Relaxed surfaces of AlSi2O6 (P-1)

Miller indices refer to the conventional cell with roughly a = 5.3 Å, b = 5.3 Å, c = 9.9 Å, alpha = 86.0°, beta = 79.5°, gamma = 60.2°. A slab's termination, or an adsorbate's site, needn't be the most stable one. Unless it was free, the lattice is the bulk crystal's, which may come from another functional.

A (001) slab (4 Al, 24 O and 8 Si atoms), relaxed in r2SCAN+rVV10:
36
Lattice="5.214 0 0 2.6047 4.5255 0 0 0 29.6794" pbc="T T F"
O 3.616 0.651 6.954
O 2.593 3.076 6.953
O 5.205 2.741 7.22
Si 3.755 2.139 7.568
Si 6.449 3.7 7.567
O 3.509 2.052 9.183
O 6.645 3.87 9.182
O 1.478 0.155 9.625
Al 3.144 0.623 10.278
Al 2.847 3.469 10.28
O 4.511 3.94 10.936
O 4.558 0.222 11.378
O 2.482 2.039 11.372
Si 4.75 0.397 12.995
Si 2.231 1.953 12.985
O 5.974 1.391 13.328
O 3.372 0.99 13.6
O 2.403 3.443 13.592
O 5.257 0.434 16.087
O 4.289 2.887 16.079
O 1.686 2.486 16.352
Si 5.43 1.924 16.695
Si 2.911 3.48 16.685
O 5.179 1.838 18.307
O 3.103 3.655 18.301
O 5.754 4.463 18.743
Al 4.813 0.407 19.399
Al 4.517 3.253 19.401
O 6.183 3.721 20.054
O 1.016 0.007 20.497
O 4.152 1.824 20.497
Si 1.211 0.177 22.112
Si 3.906 1.738 22.112
O 2.455 1.136 22.46
O 5.068 0.801 22.726
O 4.045 3.226 22.725

A (001) slab (6 Al, 36 O and 12 Si atoms), relaxed in r2SCAN+rVV10 with the first 18 atoms held:
54
Lattice="5.214 0 0 2.6047 4.5255 0 0 0 38.7965" pbc="T T F"
O 5.265 0.434 16.086
O 4.296 2.887 16.077
O 1.694 2.485 16.349
Si 5.438 1.924 16.693
Si 2.919 3.479 16.683
O 5.187 1.838 18.306
O 3.11 3.654 18.299
O 5.761 4.463 18.742
Al 4.822 0.407 19.397
Al 4.524 3.254 19.4
O 6.189 3.723 20.054
O 1.022 0.007 20.497
O 4.159 1.823 20.491
Si 1.213 0.182 22.114
Si 3.908 1.737 22.103
O 2.438 1.175 22.447
O 5.05 0.774 22.719
O 4.082 3.227 22.711
O 3.616 0.651 6.954
O 2.593 3.076 6.953
O 5.205 2.741 7.22
Si 3.755 2.139 7.568
Si 6.449 3.7 7.567
O 3.509 2.052 9.183
O 6.645 3.87 9.182
O 1.478 0.155 9.625
Al 3.144 0.623 10.278
Al 2.847 3.469 10.28
O 4.511 3.94 10.936
O 4.558 0.222 11.378
O 2.482 2.039 11.372
Si 4.75 0.397 12.995
Si 2.231 1.953 12.985
O 5.974 1.391 13.328
O 3.372 0.99 13.6
O 2.403 3.443 13.592
O 1.729 0.218 25.204
O 5.974 2.671 25.196
O 3.372 2.27 25.469
Si 1.902 1.708 25.812
Si 4.596 3.263 25.802
O 1.65 1.621 27.425
O 4.788 3.438 27.418
O 7.44 4.246 27.86
Al 1.285 0.191 28.516
Al 6.202 3.037 28.518
O 2.654 3.505 29.171
O 5.837 1.608 29.614
O 5.306 4.317 29.614
Si 5.591 1.522 31.229
Si 5.502 4.486 31.23
O 4.141 0.92 31.577
O 1.539 0.585 31.844
O 5.73 3.01 31.842
